Relaxed structures from a DFT study of Co substituting for Si at the coincidence interface of B20 CoSi(001) with bcc Ta(110)

They can include metastable forms and reference structures, such as a clean host or a free molecule. Learned potentials proposed many of the starting structures, and made any amorphous part.

A periodic cell (Co73Si71Ta60, net moment 7.2 μB), relaxed in r2SCAN with the first 39 atoms held:
204
Lattice="8.7644 0 0 -4.3822 13.1466 0 -0.8282 -0.6811 22.8936" pbc="T T T"
Ta 6.814 1.23 19.333
Ta 3.39 11.872 19.344
Ta 4.036 1.223 19.433
Ta 3.067 3.836 19.439
Ta -1.591 9.248 19.395
Ta 0.177 3.867 19.543
Ta 2.211 6.533 19.49
Ta -0.606 6.578 19.518
Ta 4.35 9.303 19.473
Ta -2.513 11.923 19.539
Ta 1.364 9.167 19.638
Ta 0.454 11.748 19.551
Ta 1.081 1.313 19.651
Ta 6.048 3.891 19.733
Ta 5.11 6.6 19.804
Co 3.717 -0.098 21.542
Co -0.499 -0.012 21.451
Si -1.279 2.252 21.52
Si 2.817 10.682 21.502
Si -1.36 10.786 21.539
Si 2.891 2.192 21.569
Co 3.928 4.419 21.622
Co 3.657 8.494 21.63
Co -0.564 8.584 21.593
Co -0.596 4.449 21.699
Si 6.008 -0.083 21.807
Si -1.608 6.481 21.771
Si 2.978 6.429 21.852
Si -2.849 8.643 21.866
Si 1.578 -0.127 22.225
Co 5.139 2.089 22.169
Si 1.641 4.307 22.166
Co -3.723 10.828 22.197
Co 0.769 2.182 22.435
Si 5.997 4.259 22.443
Co 0.708 6.452 22.447
Si 1.542 8.58 22.363
Co 0.722 10.879 22.38
Co 5.092 6.525 22.614
Co 8.098 1.85 0.709
Co -0.689 10.575 0.75
Si -4.158 12.862 0.74
Co 3.755 1.874 0.772
Co 3.733 10.622 0.79
Si 0.222 12.847 0.82
Si 0.233 4.092 0.909
Si 4.65 4.06 0.861
Co 3.728 6.16 0.944
Si 0.208 8.458 0.9
Co -0.663 6.248 0.957
Si 4.594 8.472 0.971
Si 1.593 1.887 1.625
Si 5.987 1.879 1.555
Si -2.802 10.664 1.58
Si 1.573 10.659 1.636
Co 6.839 4.006 1.748
Si 1.585 6.257 1.716
Co -1.932 12.798 1.651
Co 2.484 12.79 1.686
Co 2.489 4.011 1.765
Si 5.97 6.256 1.783
Co -1.909 8.413 1.817
Co 2.444 8.409 1.766
Co 0.266 0.582 2.94
Co 4.67 0.582 2.95
Si -0.596 2.7 3.044
Co 0.259 9.358 3.007
Co 4.664 9.36 3.025
Si -0.613 11.495 2.996
Si 3.788 11.501 3.017
Si 3.802 2.703 3.056
Co 0.281 4.933 3.059
Co 4.657 4.921 3.061
Si -0.595 7.094 3.128
Si 3.769 7.085 3.108
Si 2.42 0.541 3.819
Si 6.807 0.547 3.831
Co 1.54 2.762 3.92
Co 5.931 2.761 3.933
Si 2.422 4.885 3.918
Si 6.802 4.877 3.92
Si -1.976 9.302 3.889
Si 2.399 9.293 3.868
Co -2.843 11.555 3.876
Co 1.533 11.552 3.873
Co 1.544 7.129 3.962
Co 5.913 7.136 3.969
Co -0.648 1.866 5.214
Co 3.729 1.854 5.202
Co -0.661 6.199 5.241
Co 3.735 6.215 5.247
Si 0.213 8.458 5.242
Si 4.594 8.468 5.244
Co -0.639 10.635 5.152
Co 3.723 10.623 5.15
Si -4.159 12.875 5.208
Si 0.233 12.886 5.206
Si 0.227 4.074 5.305
Si 4.607 4.07 5.309
Si -2.789 10.666 5.985
Si 1.591 10.674 6.009
Si 1.599 1.914 6.078
Si 5.978 1.913 6.077
Si 1.591 6.26 6.105
Si 5.974 6.27 6.126
Co -1.913 8.39 6.103
Co 2.455 8.408 6.111
Co -1.916 12.844 6.064
Co 2.466 12.822 6.072
Co 2.461 4.026 6.19
Co 6.844 4.047 6.223
Co 0.309 9.338 7.334
Co 4.664 9.363 7.323
Si -0.576 11.521 7.33
Co 0.29 0.598 7.368
Co 4.648 0.618 7.388
Si 3.759 11.467 7.403
Si -0.574 2.756 7.524
Co 0.276 4.985 7.46
Co 4.687 4.968 7.464
Si -0.635 7.067 7.54
Si 3.808 7.137 7.47
Si 3.754 2.722 7.562
Co -2.841 11.518 8.133
Si 2.443 0.527 8.249
Si 6.796 0.512 8.217
Si -1.966 9.266 8.173
Si 2.453 9.311 8.209
Co 1.533 11.552 8.211
Co 5.895 2.747 8.348
Co 1.52 7.153 8.312
Co 1.539 2.756 8.431
Si 2.385 4.885 8.354
Si -1.974 4.959 8.441
Co 5.921 7.189 8.368
Co -0.628 10.617 9.376
Co -0.624 1.76 9.578
Co 3.705 6.25 9.551
Co 3.772 10.542 9.614
Si -4.143 12.753 9.557
Si 0.252 8.485 9.676
Co 3.757 1.763 9.768
Si 4.675 4.153 9.84
Co -0.575 6.169 9.878
Si 0.234 12.771 9.88
Si -2.749 10.557 10.146
Si 4.696 8.372 10.222
Si 0.305 3.962 10.255
Si 1.44 10.604 10.271
Co -1.996 12.599 10.303
Si 6.064 1.689 10.433
Co 2.394 8.527 10.362
Co 2.529 12.648 10.369
Si 1.495 1.613 10.483
Co 6.805 3.87 10.489
Si 1.731 6.349 10.518
Co -1.789 8.553 10.468
Co 2.577 3.996 10.567
Co 5.851 6.245 10.658
Ta -0.593 10.493 12.206
Ta 0.063 -0.12 12.286
Ta -0.808 2.503 12.433
Ta 4.148 5.219 12.428
Ta 0.35 7.832 12.375
Ta 5.851 0.021 12.51
Ta 3.018 0.084 12.481
Ta 4.965 2.708 12.499
Ta 3.291 7.762 12.525
Ta -3.491 10.345 12.504
Ta 2.477 10.438 12.506
Ta -1.637 5.153 12.585
Ta -2.592 7.757 12.639
Ta 2.104 2.679 12.674
Ta 1.148 5.194 12.666
Ta 0.461 11.747 14.749
Ta 1.047 1.25 14.799
Ta 4.011 1.28 14.825
Ta 6.902 1.29 14.815
Ta 1.372 9.14 14.791
Ta -1.518 9.2 14.798
Ta -2.441 11.793 14.769
Ta 3.408 11.807 14.766
Ta 0.156 3.897 14.904
Ta 3.139 3.944 14.923
Ta 6.023 3.912 14.905
Ta 2.221 6.546 14.923
Ta 5.146 6.511 14.913
Ta -0.676 6.56 14.878
Ta 4.286 9.161 14.854
Ta 2.955 -0.059 17.118
Ta 0.065 -0.014 17.106
Ta 5.846 -0.048 17.075
Ta -0.856 2.586 17.148
Ta -3.439 10.502 17.132
Ta -0.524 10.51 17.104
Ta 2.369 10.47 17.135
Ta 2.059 2.566 17.178
Ta 5.006 2.628 17.21
Ta 1.193 5.244 17.201
Ta -2.599 7.835 17.206
Ta 0.337 7.898 17.199
Ta 3.259 7.872 17.211
Ta -1.716 5.211 17.271
Ta 4.157 5.274 17.277

A periodic cell (Co73Si71Ta60, net moment 0.9 μB), relaxed in r2SCAN with the first 39 atoms held:
204
Lattice="8.7644 0 0 -4.3822 13.1466 0 -0.8282 -0.6811 22.8936" pbc="T T T"
Ta 6.814 1.23 19.333
Ta 3.39 11.872 19.344
Ta 4.036 1.223 19.433
Ta 3.067 3.836 19.439
Ta -1.591 9.248 19.395
Ta 0.177 3.867 19.543
Ta 2.211 6.533 19.49
Ta -0.606 6.578 19.518
Ta 4.35 9.303 19.473
Ta -2.513 11.923 19.539
Ta 1.364 9.167 19.638
Ta 0.454 11.748 19.551
Ta 1.081 1.313 19.651
Ta 6.048 3.891 19.733
Ta 5.11 6.6 19.804
Co 3.717 -0.098 21.542
Co -0.499 -0.012 21.451
Si -1.279 2.252 21.52
Si 2.817 10.682 21.502
Si -1.36 10.786 21.539
Si 2.891 2.192 21.569
Co 3.928 4.419 21.622
Co 3.657 8.494 21.63
Co -0.564 8.584 21.593
Co -0.596 4.449 21.699
Si 6.008 -0.083 21.807
Si -1.608 6.481 21.771
Si 2.978 6.429 21.852
Si -2.849 8.643 21.866
Si 1.578 -0.127 22.225
Co 5.139 2.089 22.169
Si 1.641 4.307 22.166
Co -3.723 10.828 22.197
Co 0.769 2.182 22.435
Si 5.997 4.259 22.443
Co 0.708 6.452 22.447
Si 1.542 8.58 22.363
Co 0.722 10.879 22.38
Co 5.092 6.525 22.614
Co 8.102 1.839 0.708
Co -0.69 10.573 0.749
Si -4.16 12.852 0.737
Co 3.751 1.872 0.77
Co 3.732 10.617 0.791
Si 0.22 12.844 0.819
Si 0.233 4.093 0.911
Si 4.656 4.056 0.858
Co 3.731 6.156 0.944
Si 0.208 8.455 0.901
Co -0.663 6.246 0.957
Si 4.596 8.473 0.975
Si 1.593 1.881 1.626
Si 5.987 1.874 1.556
Si -2.806 10.654 1.582
Si 1.573 10.654 1.638
Co -1.934 12.789 1.65
Si 1.585 6.255 1.717
Co 2.489 12.79 1.687
Co 2.497 4.008 1.756
Co 6.841 4.004 1.751
Si 5.971 6.254 1.786
Co -1.907 8.41 1.815
Co 2.444 8.403 1.768
Co 0.259 0.574 2.932
Co 4.663 0.574 2.947
Si -0.597 2.694 3.046
Co 0.257 9.349 3.01
Co 4.654 9.351 3.033
Si -0.617 11.484 2.996
Si 3.78 11.487 3.019
Si 3.798 2.693 3.054
Co 0.281 4.928 3.059
Co 4.651 4.915 3.055
Si -0.6 7.088 3.131
Si 3.766 7.08 3.114
Si 2.413 0.528 3.816
Si 6.799 0.534 3.832
Co 1.542 2.749 3.921
Co 5.924 2.749 3.928
Si 2.42 4.876 3.919
Si 6.801 4.869 3.921
Si -1.984 9.288 3.888
Si 2.394 9.281 3.877
Co -2.852 11.547 3.878
Co 1.53 11.535 3.877
Co 1.544 7.121 3.968
Co 5.908 7.118 3.975
Co -0.649 10.62 5.149
Co -0.65 1.848 5.208
Co 3.72 1.836 5.198
Co -0.654 6.192 5.242
Si 0.213 8.448 5.247
Co 3.712 10.612 5.158
Si -4.169 12.86 5.215
Si 0.226 12.868 5.194
Si 0.231 4.061 5.299
Si 4.604 4.058 5.307
Co 3.729 6.201 5.254
Si 4.582 8.453 5.253
Si -2.802 10.647 5.985
Si 1.578 10.66 6.026
Si 1.594 1.9 6.084
Si 5.98 1.896 6.072
Si 5.97 6.242 6.122
Si 1.594 6.253 6.114
Co -1.921 8.367 6.093
Co 2.453 8.406 6.13
Co -1.921 12.835 6.057
Co 2.453 12.805 6.077
Co 2.466 4.008 6.194
Co 6.846 4.021 6.183
Co 0.283 9.322 7.343
Co 4.64 9.35 7.332
Si -0.585 11.512 7.321
Co 0.278 0.589 7.37
Co 4.637 0.598 7.353
Si 3.728 11.453 7.416
Si -0.579 2.731 7.517
Co 4.672 4.949 7.465
Co 0.28 4.956 7.454
Si -0.621 7.055 7.531
Si 3.799 7.125 7.502
Si 3.746 2.681 7.571
Si -1.993 9.233 8.147
Co -2.873 11.522 8.116
Si 6.772 0.496 8.232
Si 2.398 9.332 8.248
Co 1.509 11.545 8.239
Si 2.445 0.498 8.268
Co 5.893 2.698 8.348
Co 1.533 7.119 8.331
Co 1.541 2.742 8.442
Si -1.937 4.886 8.357
Si 2.397 4.883 8.351
Co 5.923 7.138 8.391
Co -0.731 10.599 9.329
Co -0.632 1.767 9.593
Co 3.772 6.214 9.614
Co 3.735 10.548 9.639
Si -4.163 12.757 9.552
Si 0.246 8.539 9.662
Co 3.733 1.675 9.84
Si 4.611 4 9.798
Co -0.59 6.158 9.835
Si -2.799 10.52 10.102
Si 0.218 12.575 10.161
Si 0.269 3.969 10.276
Si 4.657 8.44 10.265
Co -2.059 12.558 10.331
Si 6.062 1.682 10.437
Co -1.835 8.493 10.444
Co 2.422 8.466 10.369
Co 1.355 10.499 10.411
Co 2.544 12.635 10.379
Si 1.474 1.601 10.499
Co 6.738 3.93 10.469
Si 5.928 6.223 10.491
Si 1.734 6.32 10.514
Co 2.543 4.003 10.561
Ta -0.619 10.544 12.18
Ta 0.053 -0.069 12.298
Ta 0.356 7.893 12.332
Ta -0.826 2.546 12.447
Ta 4.159 5.256 12.37
Ta 5.843 0.043 12.526
Ta 3.006 0.119 12.486
Ta 4.951 2.739 12.492
Ta -3.485 10.4 12.482
Ta 2.475 10.508 12.477
Ta -1.631 5.186 12.58
Ta -2.613 7.782 12.643
Ta 3.267 7.787 12.555
Ta 2.09 2.705 12.674
Ta 1.142 5.219 12.677
Ta 0.452 11.764 14.744
Ta 1.049 1.272 14.811
Ta 4.008 1.301 14.834
Ta 6.903 1.316 14.824
Ta -1.531 9.22 14.803
Ta 1.36 9.159 14.776
Ta 4.278 9.184 14.848
Ta -2.447 11.812 14.762
Ta 3.401 11.835 14.76
Ta 0.158 3.917 14.916
Ta 6.027 3.931 14.898
Ta 3.145 3.967 14.917
Ta 5.138 6.533 14.909
Ta -0.679 6.585 14.871
Ta 2.215 6.568 14.925
Ta 0.063 -0.007 17.11
Ta 2.953 -0.05 17.119
Ta 5.842 -0.038 17.078
Ta -3.442 10.507 17.13
Ta -0.529 10.515 17.1
Ta 2.364 10.478 17.128
Ta -0.855 2.596 17.154
Ta 2.062 2.576 17.179
Ta 5.008 2.641 17.212
Ta 1.195 5.255 17.201
Ta -2.6 7.846 17.202
Ta 0.334 7.907 17.199
Ta 3.257 7.885 17.207
Ta -1.716 5.223 17.267
Ta 4.159 5.285 17.272

A periodic cell (Co73Si71Ta60, net moment 4 μB), relaxed in r2SCAN with the first 39 atoms held:
204
Lattice="8.7644 0 0 -4.3822 13.1466 0 -0.8282 -0.6811 22.8936" pbc="T T T"
Ta 6.814 1.23 19.333
Ta 3.39 11.872 19.344
Ta 4.036 1.223 19.433
Ta 3.067 3.836 19.439
Ta -1.591 9.248 19.395
Ta 0.177 3.867 19.543
Ta 2.211 6.533 19.49
Ta -0.606 6.578 19.518
Ta 4.35 9.303 19.473
Ta -2.513 11.923 19.539
Ta 1.364 9.167 19.638
Ta 0.454 11.748 19.551
Ta 1.081 1.313 19.651
Ta 6.048 3.891 19.733
Ta 5.11 6.6 19.804
Co 3.717 -0.098 21.542
Co -0.499 -0.012 21.451
Si -1.279 2.252 21.52
Si 2.817 10.682 21.502
Si -1.36 10.786 21.539
Si 2.891 2.192 21.569
Co 3.928 4.419 21.622
Co 3.657 8.494 21.63
Co -0.564 8.584 21.593
Co -0.596 4.449 21.699
Si 6.008 -0.083 21.807
Si -1.608 6.481 21.771
Si 2.978 6.429 21.852
Si -2.849 8.643 21.866
Si 1.578 -0.127 22.225
Co 5.139 2.089 22.169
Si 1.641 4.307 22.166
Co -3.723 10.828 22.197
Co 0.769 2.182 22.435
Si 5.997 4.259 22.443
Co 0.708 6.452 22.447
Si 1.542 8.58 22.363
Co 0.722 10.879 22.38
Co 5.092 6.525 22.614
Co 8.1 1.839 0.709
Co -0.69 10.573 0.749
Si -4.158 12.854 0.736
Co 3.754 1.874 0.77
Co 3.733 10.619 0.79
Si 0.219 12.844 0.819
Si 0.233 4.094 0.91
Si 4.654 4.06 0.861
Co 3.728 6.158 0.945
Si 0.209 8.456 0.901
Co -0.663 6.247 0.958
Si 4.595 8.472 0.974
Si 1.593 1.881 1.622
Si 5.987 1.879 1.558
Si -2.805 10.658 1.58
Si 1.574 10.656 1.637
Si 1.586 6.259 1.718
Co -1.933 12.793 1.651
Co 2.488 12.792 1.688
Co 2.491 4.006 1.765
Co 6.841 4.008 1.752
Si 5.97 6.255 1.787
Co -1.907 8.41 1.818
Co 2.445 8.406 1.767
Co 0.261 0.578 2.93
Co 4.667 0.577 2.946
Si -0.598 2.698 3.045
Co 0.259 9.353 3.009
Co 4.661 9.353 3.031
Si -0.616 11.488 2.995
Si 3.785 11.49 3.016
Si 3.802 2.699 3.058
Co 0.286 4.931 3.059
Co 4.655 4.917 3.061
Si -0.597 7.09 3.132
Si 3.769 7.08 3.114
Si 2.417 0.533 3.817
Si 6.801 0.54 3.832
Co 1.539 2.754 3.914
Co 5.928 2.755 3.929
Si 2.424 4.88 3.924
Si 6.802 4.873 3.924
Si -1.98 9.292 3.892
Si 2.399 9.284 3.872
Co -2.847 11.548 3.873
Co 1.528 11.543 3.874
Co 1.545 7.123 3.968
Co 5.912 7.126 3.976
Co 3.73 1.847 5.197
Co -0.65 1.854 5.206
Co -0.654 6.198 5.245
Si 0.213 8.453 5.249
Co -0.645 10.626 5.151
Co 3.72 10.616 5.151
Si -4.163 12.865 5.205
Si 0.227 12.876 5.204
Si 0.23 4.065 5.301
Si 4.61 4.064 5.316
Co 3.736 6.205 5.256
Si 4.593 8.457 5.253
Si -2.797 10.656 5.987
Si 1.586 10.66 6.012
Si 1.597 1.906 6.072
Si 5.978 1.9 6.078
Si 1.595 6.257 6.117
Si 5.978 6.253 6.134
Co -1.916 8.382 6.108
Co 2.458 8.404 6.109
Co -1.926 12.834 6.056
Co 2.464 12.809 6.064
Co 2.464 4.02 6.195
Co 6.846 4.029 6.184
Co 0.289 9.336 7.342
Co 4.653 9.353 7.33
Si -0.588 11.515 7.33
Co 0.28 0.591 7.357
Co 4.633 0.589 7.372
Si 3.747 11.459 7.402
Si -0.575 2.755 7.538
Co 0.276 4.957 7.45
Co 4.682 4.959 7.474
Si -0.627 7.057 7.532
Si 3.804 7.122 7.495
Si 3.761 2.698 7.551
Co -2.854 11.523 8.13
Si 6.771 0.506 8.206
Si -1.981 9.267 8.173
Si 2.438 9.298 8.209
Co 1.52 11.544 8.214
Si 2.437 0.522 8.254
Co 5.904 2.72 8.34
Co 1.525 7.136 8.329
Co 1.558 2.729 8.395
Si -1.904 4.879 8.394
Si 2.363 4.89 8.371
Co 5.926 7.173 8.398
Co -0.654 10.618 9.38
Co -0.659 1.722 9.559
Co 3.756 6.25 9.613
Co 3.732 10.554 9.612
Si -4.164 12.76 9.556
Si 0.217 8.49 9.665
Co 3.699 1.755 9.805
Si 4.598 4.031 9.755
Co -0.647 6.226 9.883
Si 0.205 12.777 9.887
Si -2.774 10.578 10.143
Si 4.63 8.479 10.254
Si 1.411 10.601 10.274
Co -2.034 12.614 10.319
Si 6.045 1.71 10.428
Co 0.279 4.013 10.374
Co 2.351 8.517 10.366
Co 2.501 12.648 10.369
Si 1.421 1.698 10.48
Co 6.659 3.962 10.521
Si 5.884 6.246 10.495
Si 1.716 6.322 10.511
Co -1.844 8.548 10.469
Co 2.576 4.028 10.574
Ta -0.611 10.514 12.207
Ta 0.041 -0.09 12.28
Ta -0.78 2.565 12.377
Ta 4.166 5.246 12.381
Ta 0.334 7.847 12.368
Ta 5.839 0.042 12.504
Ta 3.001 0.098 12.483
Ta 4.971 2.729 12.504
Ta 3.254 7.781 12.54
Ta -3.501 10.367 12.511
Ta 2.46 10.463 12.501
Ta -1.639 5.198 12.595
Ta -2.62 7.772 12.647
Ta 2.134 2.7 12.677
Ta 1.154 5.193 12.676
Ta 0.456 11.761 14.747
Ta 1.048 1.26 14.798
Ta 4.012 1.29 14.823
Ta 6.91 1.314 14.796
Ta 1.361 9.149 14.786
Ta -1.528 9.211 14.805
Ta -2.449 11.805 14.769
Ta 3.397 11.825 14.763
Ta 0.164 3.897 14.914
Ta 6.034 3.931 14.903
Ta 3.151 3.958 14.922
Ta 5.14 6.527 14.912
Ta -0.674 6.568 14.889
Ta 2.222 6.555 14.926
Ta 4.274 9.179 14.86
Ta 2.952 -0.053 17.116
Ta 0.061 -0.007 17.101
Ta 5.842 -0.041 17.074
Ta -0.855 2.59 17.148
Ta -3.443 10.509 17.134
Ta -0.527 10.517 17.105
Ta 2.364 10.477 17.137
Ta 2.064 2.57 17.177
Ta 5.012 2.633 17.207
Ta 1.198 5.248 17.203
Ta -2.602 7.84 17.205
Ta 0.335 7.904 17.201
Ta 3.257 7.879 17.213
Ta -1.711 5.215 17.272
Ta 4.162 5.281 17.278

A periodic cell (Co73Si71Ta60, net moment 8.9 μB), relaxed in r2SCAN with the first 39 atoms held:
204
Lattice="8.7644 0 0 -4.3822 13.1466 0 -0.8282 -0.6811 22.8936" pbc="T T T"
Ta 6.814 1.23 19.333
Ta 3.39 11.872 19.344
Ta 4.036 1.223 19.433
Ta 3.067 3.836 19.439
Ta -1.591 9.248 19.395
Ta 0.177 3.867 19.543
Ta 2.211 6.533 19.49
Ta -0.606 6.578 19.518
Ta 4.35 9.303 19.473
Ta -2.513 11.923 19.539
Ta 1.364 9.167 19.638
Ta 0.454 11.748 19.551
Ta 1.081 1.313 19.651
Ta 6.048 3.891 19.733
Ta 5.11 6.6 19.804
Co 3.717 -0.098 21.542
Co -0.499 -0.012 21.451
Si -1.279 2.252 21.52
Si 2.817 10.682 21.502
Si -1.36 10.786 21.539
Si 2.891 2.192 21.569
Co 3.928 4.419 21.622
Co 3.657 8.494 21.63
Co -0.564 8.584 21.593
Co -0.596 4.449 21.699
Si 6.008 -0.083 21.807
Si -1.608 6.481 21.771
Si 2.978 6.429 21.852
Si -2.849 8.643 21.866
Si 1.578 -0.127 22.225
Co 5.139 2.089 22.169
Si 1.641 4.307 22.166
Co -3.723 10.828 22.197
Co 0.769 2.182 22.435
Si 5.997 4.259 22.443
Co 0.708 6.452 22.447
Si 1.542 8.58 22.363
Co 0.722 10.879 22.38
Co 5.092 6.525 22.614
Co 8.099 1.837 0.708
Co -0.69 10.574 0.749
Si -4.162 12.851 0.737
Co 3.75 1.869 0.77
Co 3.732 10.618 0.79
Si 0.217 12.84 0.821
Si 0.229 4.09 0.908
Si 4.651 4.055 0.858
Co 3.724 6.152 0.942
Si 0.207 8.455 0.899
Co -0.662 6.244 0.956
Si 4.595 8.471 0.971
Si 1.587 1.874 1.621
Si 5.983 1.869 1.557
Si -2.806 10.654 1.581
Si 1.573 10.656 1.636
Co 6.837 3.999 1.749
Si 1.582 6.255 1.715
Co -1.938 12.786 1.655
Co 2.487 12.789 1.688
Co 2.487 3.999 1.765
Si 5.969 6.248 1.778
Co -1.907 8.41 1.81
Co 2.444 8.404 1.762
Co 0.259 0.571 2.937
Co 4.66 0.569 2.951
Si -0.602 2.69 3.045
Co 0.258 9.351 3.005
Co 4.653 9.353 3.025
Si -0.621 11.482 3.001
Si 3.784 11.488 3.02
Si 3.797 2.689 3.056
Co 0.282 4.924 3.058
Co 4.65 4.91 3.055
Si -0.602 7.088 3.125
Si 3.764 7.076 3.104
Si 2.409 0.521 3.819
Si 6.796 0.535 3.831
Co 1.534 2.749 3.918
Co 5.92 2.746 3.932
Si 2.415 4.872 3.918
Si 6.799 4.864 3.919
Si -1.988 9.287 3.88
Si 2.396 9.283 3.864
Co -2.851 11.537 3.903
Co 1.53 11.538 3.876
Co 1.544 7.122 3.96
Co 5.905 7.102 3.957
Co -0.655 1.847 5.211
Co 3.709 1.827 5.202
Co -0.662 6.202 5.235
Co 3.723 6.192 5.239
Si 0.214 8.445 5.237
Si 4.59 8.447 5.232
Co -0.648 10.609 5.155
Co 3.715 10.598 5.163
Si -4.166 12.858 5.218
Si 0.219 12.859 5.209
Si 0.223 4.066 5.302
Si 4.597 4.051 5.307
Co -1.954 8.343 6.046
Si -2.769 10.614 6.036
Si 1.588 10.675 6.011
Si 1.591 1.911 6.089
Si 5.97 1.899 6.082
Si 5.957 6.231 6.113
Si 1.581 6.251 6.103
Co 2.477 8.393 6.105
Co -1.924 12.83 6.087
Co 2.45 12.823 6.074
Co 2.457 4.01 6.196
Co 6.84 4.026 6.179
Co 0.353 9.34 7.322
Co 0.276 0.609 7.362
Co 4.619 0.589 7.355
Co 4.64 9.337 7.351
Si -0.616 11.462 7.358
Si 3.723 11.474 7.383
Si -0.59 2.749 7.525
Co 4.659 4.933 7.463
Co 0.262 4.979 7.452
Si 3.787 7.084 7.478
Si 3.739 2.685 7.577
Si -0.651 7.105 7.553
Co -2.925 11.587 8.118
Si 6.762 0.515 8.235
Co -1.89 9.281 8.16
Si 2.431 9.29 8.206
Co 1.511 11.57 8.223
Si 2.434 0.515 8.291
Co 5.895 2.708 8.346
Co 1.538 7.112 8.318
Co 1.523 2.755 8.448
Si -1.947 4.896 8.361
Si 2.383 4.89 8.353
Co 5.875 7.129 8.376
Co -0.563 10.66 9.448
Co -0.644 1.774 9.6
Co 3.773 6.219 9.618
Si 0.214 8.472 9.623
Co 3.749 10.55 9.559
Si -4.183 12.768 9.584
Co 3.686 1.725 9.842
Si 4.598 4.002 9.797
Co -0.596 6.145 9.855
Si -2.736 10.45 9.994
Si 0.185 12.737 10.139
Si 4.663 8.443 10.182
Si 0.259 3.978 10.283
Si 1.47 10.591 10.281
Si 6.036 1.708 10.441
Co 2.379 8.519 10.354
Co -2.087 12.524 10.371
Co 2.515 12.659 10.397
Si 1.456 1.606 10.507
Co 6.724 3.939 10.479
Si 5.924 6.219 10.492
Si 1.731 6.344 10.511
Co -1.798 8.499 10.518
Co 2.532 4.029 10.563
Ta -0.575 10.559 12.22
Ta 0.05 -0.056 12.312
Ta 4.154 5.268 12.372
Ta 0.348 7.873 12.357
Ta -3.443 10.443 12.431
Ta 3.014 0.121 12.501
Ta -0.836 2.554 12.453
Ta 4.944 2.75 12.507
Ta 3.264 7.811 12.525
Ta 2.513 10.496 12.51
Ta 5.853 0.074 12.557
Ta -1.634 5.194 12.589
Ta -2.624 7.792 12.649
Ta 2.089 2.716 12.67
Ta 1.138 5.228 12.673
Ta 1.052 1.281 14.812
Ta 4.007 1.309 14.843
Ta 6.907 1.326 14.837
Ta -1.524 9.229 14.799
Ta 1.374 9.165 14.783
Ta 4.288 9.196 14.842
Ta -2.442 11.819 14.775
Ta 0.466 11.773 14.768
Ta 3.415 11.834 14.779
Ta 0.156 3.925 14.916
Ta 6.024 3.947 14.906
Ta 3.142 3.977 14.915
Ta 5.133 6.545 14.905
Ta -0.68 6.59 14.876
Ta 2.217 6.575 14.918
Ta 0.068 -0.003 17.113
Ta 2.954 -0.046 17.124
Ta 5.844 -0.035 17.085
Ta -3.439 10.509 17.131
Ta -0.525 10.519 17.105
Ta 2.371 10.477 17.134
Ta -0.855 2.602 17.156
Ta 2.063 2.582 17.18
Ta 5.009 2.648 17.214
Ta 1.196 5.259 17.202
Ta -2.6 7.849 17.201
Ta 0.338 7.909 17.2
Ta 3.258 7.886 17.205
Ta -1.716 5.228 17.27
Ta 4.158 5.292 17.273
